Relaxed structures from a DFT study of an O vacancy near the interface of amorphous Al2O3 on amorphous InGa3Zn2O8

They can include metastable forms and reference structures, such as a clean host or a free molecule. Learned potentials proposed many of the starting structures, and made any amorphous part.

A periodic cell (Al104Ga60In20O315Zn40, charge +1, net moment 1 μB), relaxed in HSE06:
539
Lattice="11 11 0 -11 11 0 0 0 25.3497" pbc="T T T"
Ga -2.63 3.922 0.222
O 7.862 9.35 0.229
O -3.138 9.358 0.21
Ga -2.623 14.892 0.179
O 0.289 9.881 0.256
O 0.279 20.896 0.277
In 2.533 3.904 0.41
In 2.549 14.883 0.382
O -5.371 7.189 0.727
O 5.611 7.186 0.703
Zn -3.467 11.307 0.672
Zn 7.501 11.284 0.68
Zn -7.41 11.692 0.67
Zn 3.598 11.661 0.671
Ga -1.413 9.068 0.896
Ga 5.547 16.232 0.938
Ga -1.413 20.077 0.919
Ga 3.467 7.33 0.994
Ga -5.444 16.234 0.957
Ga 3.43 18.322 0.974
O -2.049 5.478 1.137
O 3.699 5.459 1.139
O -2.048 16.449 1.103
O 3.691 16.457 1.104
In -0.024 6.185 1.21
O 1.527 7.7 1.17
O -5.193 14.192 1.203
O 5.793 14.164 1.199
In -0.029 17.174 1.2
O 1.508 18.704 1.165
O -1.951 13.795 1.512
O -2.026 2.848 1.609
Zn -0.078 2.882 1.648
Zn -0.001 13.866 1.611
O 0.346 0.998 1.729
O 3.314 10.089 1.743
O 0.394 11.974 1.691
O -8.004 13.317 1.684
O 2.973 13.294 1.671
O -7.718 10.143 1.757
Zn -9.551 9.679 1.878
Zn 1.467 9.664 1.858
O -2.003 10.518 2.113
O 8.99 10.523 2.149
O 6.282 11.329 2.202
O -4.688 11.379 2.19
O 0.748 4.485 2.32
O -1.123 7.787 2.308
O 0.742 15.486 2.341
O -1.112 18.777 2.31
Ga -4.94 13.116 2.63
Ga 6.044 13.076 2.617
O -7.074 7.82 2.734
Zn -2.696 17.383 2.708
O -5.01 5.498 2.775
Zn -2.692 6.395 2.761
O 3.952 7.79 2.792
O -4.994 16.516 2.8
O -3.744 7.986 3.102
O 7.277 7.97 3.12
Ga -0.671 11.356 3.058
Ga 10.301 11.383 3.12
Zn -2.206 14.588 3.189
Zn -2.337 3.646 3.291
Ga -5.389 7.284 3.269
Ga 5.638 7.285 3.38
In -3.702 9.994 3.433
Ga 3.877 9.85 3.459
Ga -7.149 9.904 3.465
In 7.311 9.984 3.463
Ga -8.158 13.036 3.465
Ga 2.83 13.003 3.454
O 0.402 9.826 3.567
O 0.387 20.84 3.585
O 0.951 6.742 3.895
Ga -0.294 8.086 3.938
O -3.679 13.473 3.935
O 4.651 13.527 3.863
O -6.321 13.566 3.895
Zn -6.232 15.603 3.914
Zn 4.79 15.559 3.903
O 0.99 17.759 3.918
Ga -0.276 19.083 3.939
O 7.266 13.411 3.962
Ga 1.249 4.835 4.053
O 2.898 11.339 4.131
Ga 1.27 15.856 4.064
O -8.123 11.383 4.16
O -0.974 12.792 4.191
O -2.168 16.179 4.183
O -1.005 1.805 4.297
O -2.318 5.22 4.304
Zn 2.798 7.133 4.338
Zn 2.852 18.153 4.315
O 5.447 9.695 4.388
O -5.564 9.79 4.369
O 1.753 2.973 4.563
O 1.743 13.935 4.576
O 3.098 5.212 4.681
O 3.111 16.193 4.659
O -2.397 10.649 4.941
O -8.012 8.945 5.021
O 2.994 8.904 5.048
O 8.597 10.639 4.986
O -5.883 7.236 5.106
Zn -9.394 10.335 5.118
Zn 1.62 10.312 5.094
O 5.217 7.176 5.224
Ga -2.666 12.481 5.163
Ga 8.301 12.484 5.234
O -0.979 8.051 5.614
Ga 5.485 13.43 5.568
Ga -5.491 13.492 5.599
O 5.896 15.242 5.624
O -5.015 15.303 5.625
O -0.944 19.023 5.623
Zn -0.137 13.823 5.717
O 0.493 4.716 5.789
O 0.544 15.709 5.808
Zn -0.323 2.925 5.856
Ga -6.326 8.896 5.95
Ga 4.655 8.821 5.991
In -3.008 15.777 6.025
In -3.203 4.964 6.208
O 6.646 12.142 6.162
O -4.314 12.212 6.167
O -2.086 13.812 6.396
Zn 4.83 16.887 6.386
O -2.25 2.843 6.504
In 2.402 3.912 6.482
Zn 4.979 5.833 6.524
In 2.468 14.899 6.511
Zn -0.222 17.357 6.538
Zn -0.282 6.356 6.56
In -1.974 9.534 6.689
In 9.104 9.529 6.718
O 0.623 10.381 6.692
O 4.037 13.427 6.739
O 0.596 21.299 6.711
O -6.922 13.591 6.78
O 4.59 10.409 7.013
O -6.447 10.503 6.973
O -3.99 9.167 7.169
O 7.106 9.1 7.301
O 0.949 2.522 7.449
O 1.269 7.149 7.416
Ga 6.362 10.779 7.43
O 0.993 13.517 7.443
O -1.886 16.784 7.356
O -1.824 5.729 7.457
Ga -4.679 10.855 7.452
O 1.308 18.066 7.542
O -4.683 6.027 7.63
O 3.472 5.23 7.729
Ga 0.814 8.84 7.749
Zn 1.588 11.679 7.697
O 3.655 16.112 7.72
O 4.304 7.997 7.79
O -6.772 8.084 7.752
Zn -9.541 11.643 7.761
Ga 0.867 19.774 7.811
O -2.258 11.225 8.088
O 8.802 11.24 8.092
O -4.753 16.685 8.074
Ga 4.45 12.898 8.446
In -2.936 13.247 8.389
O -0.918 8.908 8.473
Ga -6.586 12.962 8.462
In 8.025 13.215 8.492
O -0.877 19.894 8.509
Ga -7.131 9.819 8.623
Ga 3.91 9.751 8.677
O 6.118 12.139 8.733
O -4.906 12.254 8.742
Zn 2.916 17.732 8.697
Zn 2.697 6.924 8.751
In -4.843 7.83 8.766
In 6.197 7.75 8.877
O 2.093 9.416 8.907
O -8.933 9.515 8.941
O 3.161 11.691 8.872
O -7.884 11.779 8.862
Ga 5.426 15.834 8.909
O -3.9 3.992 9.02
Ga 4.838 4.994 9.024
Ga 0.356 2.764 9.222
Zn -2.245 5.13 9.224
Ga 0.35 13.772 9.199
Zn -1.871 16.287 9.163
O -1.365 3.226 9.542
O -1.384 14.353 9.491
O -5.49 9.775 9.559
O 4.471 14.288 9.636
O 0.253 0.882 9.671
O 5.512 9.658 9.675
O 0.213 11.904 9.662
O -6.556 14.336 9.724
Ga -1.439 10.946 9.778
Ga 9.585 10.966 9.79
O 1.583 3.963 9.899
O -6.137 6.3 9.926
Ga -1.522 7.931 9.923
O 1.602 14.956 9.853
O -3.251 7.367 9.97
O -3.11 18.187 9.96
Ga -1.446 18.967 9.99
O 4.611 6.474 10.082
O -0.997 6.24 10.346
Zn 1.887 11.023 10.313
O -0.687 17.346 10.312
Zn -9.063 11.054 10.356
Zn 6.299 11.242 10.597
Zn -4.701 11.301 10.577
O 8.217 12.032 10.574
O -2.765 12.067 10.561
O 1.916 6.971 10.656
O 2.308 17.911 10.74
Ga 3.077 14.313 10.825
Ga 3.004 3.342 10.931
O -1.226 9.491 10.995
O -1.223 20.523 11.029
In 0.634 5.411 11.231
O 2.93 9.8 11.338
In 0.863 16.41 11.261
O -7.996 9.829 11.356
O -8.585 12.723 11.547
O 2.416 12.719 11.491
In -1.864 2.615 11.702
Zn -3.256 6.328 11.728
In -1.83 13.613 11.703
Ga 4.303 17.412 11.708
Zn -3.188 17.316 11.786
Ga 4.384 6.409 11.898
Ga 2.122 8.304 11.928
O 3.505 15.657 12.033
Ga 2.217 19.341 11.979
O -0.054 3.563 12.094
O -2.843 4.474 12.139
O 3.549 4.673 12.093
O 5.308 12.021 12.081
O -5.685 12.058 12.078
O -0.035 14.6 12.068
O -2.845 15.456 12.121
O -5.021 6.946 12.371
O 6.058 6.951 12.421
Zn 3.665 11.138 12.519
Zn -7.303 11.155 12.572
O -0.72 1.054 12.834
Ga 1.058 1.49 12.845
O -0.703 12.081 12.825
Ga 1.082 12.512 12.812
Ga -1.197 9.099 12.858
Ga -1.151 20.128 12.887
O 3.424 7.505 13.039
O -2.568 7.86 12.954
O 0.575 8.336 13.031
O -2.512 18.867 12.957
O 0.616 19.333 13.007
O 3.473 18.494 13.056
O 0.65 5.651 13.328
O 0.703 16.658 13.337
Ga -4.805 12.867 13.435
Ga 6.177 12.861 13.43
Ga -4.33 8.248 13.524
O -9.02 11.027 13.543
O 1.979 11.046 13.53
Ga 6.74 8.262 13.578
O -2.963 13.118 13.618
O 8.021 13.109 13.616
O -5.002 14.677 13.697
O 5.983 14.669 13.698
Al -3.185 4.105 13.834
Zn 4.124 4.124 13.817
O -4.483 10.045 13.791
O 6.57 10.052 13.808
Al -3.174 15.1 13.833
Al 0.151 15.072 13.85
Zn 4.121 15.172 13.768
Al 0.14 4.062 13.867
O 1.365 2.785 14.046
O 1.367 13.795 14.032
Al 0.697 7.07 14.307
Al 0.729 18.082 14.312
O -1.306 10.033 14.441
O 9.715 10.032 14.474
O -1.483 4.021 14.603
Ga -1.554 11.951 14.586
Ga 9.432 11.953 14.596
O -1.47 15.044 14.589
O -3.506 5.617 14.801
O -3.499 16.622 14.791
Al -7.245 7.515 14.879
Al 3.726 7.521 14.889
O 4.205 5.723 15.03
O 4.204 16.713 15.041
O -5.224 7.618 15.111
O 5.784 7.623 15.115
O -7.588 9.32 15.134
O 3.399 9.321 15.128
O -5.48 12.37 15.135
O 5.517 12.367 15.137
Al -8.953 10.475 15.188
Al 2.034 10.482 15.171
O 2.082 6.819 15.313
O -0.677 7.292 15.345
Al -4.524 10.844 15.332
Al 6.479 10.854 15.345
O 2.101 17.833 15.33
O -0.66 18.295 15.335
O 3.314 3.441 15.532
O 3.31 14.442 15.516
Al -5.119 5.797 15.639
Al -5.116 16.803 15.637
Al -2.217 17.501 15.739
Al 1.492 2.519 15.829
Al -2.238 6.509 15.751
Al 1.506 13.526 15.814
O -0.442 1.918 15.882
O 0.836 4.299 15.865
Al 2.533 5.138 15.87
Al -1.035 9.009 15.944
O -2.932 11.391 15.91
O 8.071 11.393 15.923
O -0.441 12.922 15.868
O 0.839 15.301 15.869
Al 2.545 16.14 15.868
O 0.693 9.669 16.043
Al -1.019 20.002 15.974
O -2.712 8.236 16.11
O -8.676 11.97 16.063
O 2.322 11.97 16.057
O -2.705 19.224 16.102
O 0.713 20.653 16.054
Al -6.181 13.709 16.19
Al 4.812 13.714 16.177
Al -1.156 3.574 16.387
Al -1.142 14.578 16.378
O -5.226 9.809 16.546
O 5.771 9.804 16.545
O -5.147 15.138 16.49
O 5.85 15.137 16.495
Al -4.376 8.222 16.754
Al 6.632 8.221 16.756
Al -6.887 9.366 16.779
Al 4.106 9.369 16.773
O -1.962 5.192 16.939
O -1.956 16.193 16.933
O -2.846 2.884 16.973
O -6.9 7.649 17.026
O 4.076 7.647 17.005
O -2.842 13.886 16.958
O -4.255 6.382 17.182
O -4.258 17.38 17.183
Al -3.628 4.432 17.371
Al -3.622 15.432 17.366
Al -2.958 12.224 17.478
Al 8.041 12.224 17.49
O 2.637 5.303 17.612
O 2.646 16.303 17.612
O -8.055 10.213 17.657
O 2.937 10.212 17.653
O -6.614 12.955 17.679
O 4.388 12.957 17.672
O 1.623 2.584 17.775
Al 1.187 9.637 17.776
O 1.625 13.584 17.77
Al 1.202 20.632 17.786
Al -8.241 12.042 17.925
Al 2.761 12.043 17.918
Al 2.915 6.976 18.147
O -0.731 9.136 18.116
O -0.731 20.13 18.104
O -0.59 3.49 18.197
O 1.47 7.972 18.238
O -0.59 14.489 18.193
Al 2.927 17.974 18.151
O -4.378 11.629 18.342
O 6.62 11.622 18.341
O 1.477 18.968 18.252
Al 1.266 4.346 18.356
Al 1.277 15.345 18.35
Al 0.011 1.823 18.536
O -4.081 8.537 18.483
O 6.926 8.534 18.483
O -1.548 11.839 18.475
O 9.453 11.837 18.48
Al 0.013 12.824 18.534
O 0.207 5.747 18.601
O -10.022 11.228 18.584
O 0.977 11.231 18.583
O 0.212 16.742 18.602
Al -3.666 6.84 18.943
Al -3.663 17.834 18.942
Al -1.451 5.077 18.952
Al -0.17 7.454 18.96
Al -1.445 16.07 18.953
Al -0.164 18.445 18.968
O -3.407 4.793 19.09
O -1.921 6.878 19.084
O -3.403 15.791 19.086
O -1.916 17.873 19.084
Al -5.779 12.559 19.22
Al 5.224 12.559 19.216
Al -1.449 10.276 19.341
Al 9.557 10.272 19.34
Al -4.536 10.068 19.399
Al 6.466 10.062 19.406
O -6.201 9.369 19.631
O 4.796 9.364 19.623
O -7.523 11.947 19.678
O 3.483 11.945 19.671
O 3.546 6.8 19.765
O 3.555 17.8 19.77
O 1.971 4.254 20.072
O -4.949 6.445 20.105
O 6.045 6.442 20.097
O -4.953 13.915 20.135
O 6.054 13.913 20.137
O 1.991 15.254 20.065
O 0.566 1.912 20.247
O -2.941 10.104 20.22
O 8.066 10.103 20.216
O 0.571 12.915 20.246
Al -9.918 11.166 20.475
Al 1.078 11.166 20.472
Al -4.773 15.702 20.527
Al 6.238 15.703 20.53
Al -6.005 7.846 20.618
Al 4.991 7.842 20.613
O -8.811 9.751 20.592
O 2.187 9.751 20.589
O -5.205 11.467 20.628
O 5.804 11.465 20.625
O -1.131 4.71 20.673
O 0.268 7.508 20.679
Al -7.134 10.478 20.675
Al 3.864 10.474 20.664
O -1.126 15.705 20.675
O 0.268 18.503 20.686
Al 3.031 5.503 20.819
O -0.468 10.344 20.77
Al 3.04 16.504 20.823
O -0.463 21.337 20.768
Al 1.397 3.04 21.246
Al 1.419 14.039 21.235
O 4.452 4.602 21.391
O 4.462 15.603 21.399
Al 0.13 5.833 21.523
Al 1.815 8.155 21.522
Al -4.344 12.819 21.48
Al 6.672 12.815 21.477
Al 0.139 16.826 21.534
Al 1.816 19.156 21.527
O -4.663 8.623 21.575
O 6.34 8.627 21.555
O 1.885 6.258 21.917
O -7.316 8.207 21.872
O 3.681 8.202 21.869
Al -3.296 9.587 21.88
Al 7.71 9.583 21.875
O 1.895 17.265 21.918
O -3.727 4.876 22.037
O -2.666 13.347 21.953
O 8.345 13.35 21.972
O -3.729 15.878 22.028
Al -2.036 4.22 22.145
Al -2.049 15.208 22.127
O 2.785 13.441 22.248
O -9.903 11.414 22.27
O 1.098 11.41 22.27
O -8.231 13.455 22.26
O 0.495 3.987 22.388
O 0.536 15.004 22.375
O -6.998 10.937 22.483
O 4.009 10.927 22.471
Al -0.281 10.177 22.58
Al -0.281 21.183 22.583
O -1.811 9.059 22.706
Al -6.782 14.39 22.66
Al 4.233 14.374 22.651
O -1.81 20.058 22.706
O -1.131 6.031 22.762
O -3.801 11.11 22.842
O 7.206 11.103 22.84
O 5.717 13.435 22.844
O -5.296 13.452 22.842
O -1.123 17.026 22.773
O 0.91 8.83 23.027
Al -8.432 11.827 23.04
Al 2.578 11.814 23.029
O 0.908 19.838 23.032
Al -4.345 5.768 23.442
O -5.908 6.412 23.445
O 5.091 6.405 23.415
Al -2.462 12.375 23.446
Al -4.346 16.768 23.436
Al -1.671 7.475 23.53
Al -6.706 7.928 23.472
Al 4.294 7.919 23.469
Al -5.532 10.817 23.512
Al 5.473 10.81 23.499
Al 8.535 12.365 23.459
Al -1.668 18.475 23.532
O -1.674 3.768 23.943
O -0.968 11.476 23.861
O 10.033 11.476 23.869
O -1.657 14.735 23.904
O -3.339 7.113 24.023
Al 0.105 14.96 24.04
O -3.339 18.114 24.019
Al 0.092 3.968 24.061
O 5.474 9.147 24.117
O -5.534 9.154 24.131
O -6.889 14.483 24.421
O 4.126 14.469 24.41
O -8.033 8.034 24.632
O 2.978 8.023 24.637
O 2.177 11.527 24.682
O -8.845 11.558 24.694
O -4.302 4.584 24.83
Al 1.145 8.382 24.764
O -3.418 12.92 24.845
Al -5.234 13.597 24.763
Al 5.776 13.576 24.766
O -4.301 15.582 24.818
Al 1.131 19.398 24.77
O 5.193 11.843 24.904
O -5.817 11.863 24.905
O 7.591 12.902 24.865
O 0.981 5.151 24.997
O -0.651 7.698 24.971
Al -4.349 8.188 25.044
Al 6.651 8.188 25.041
O 0.608 13.582 25.024
O 0.979 16.135 25.002
O -0.656 18.708 24.975
O 0.565 2.597 25.067
Al 0.444 0.754 25.215
Al 0.463 11.736 25.185
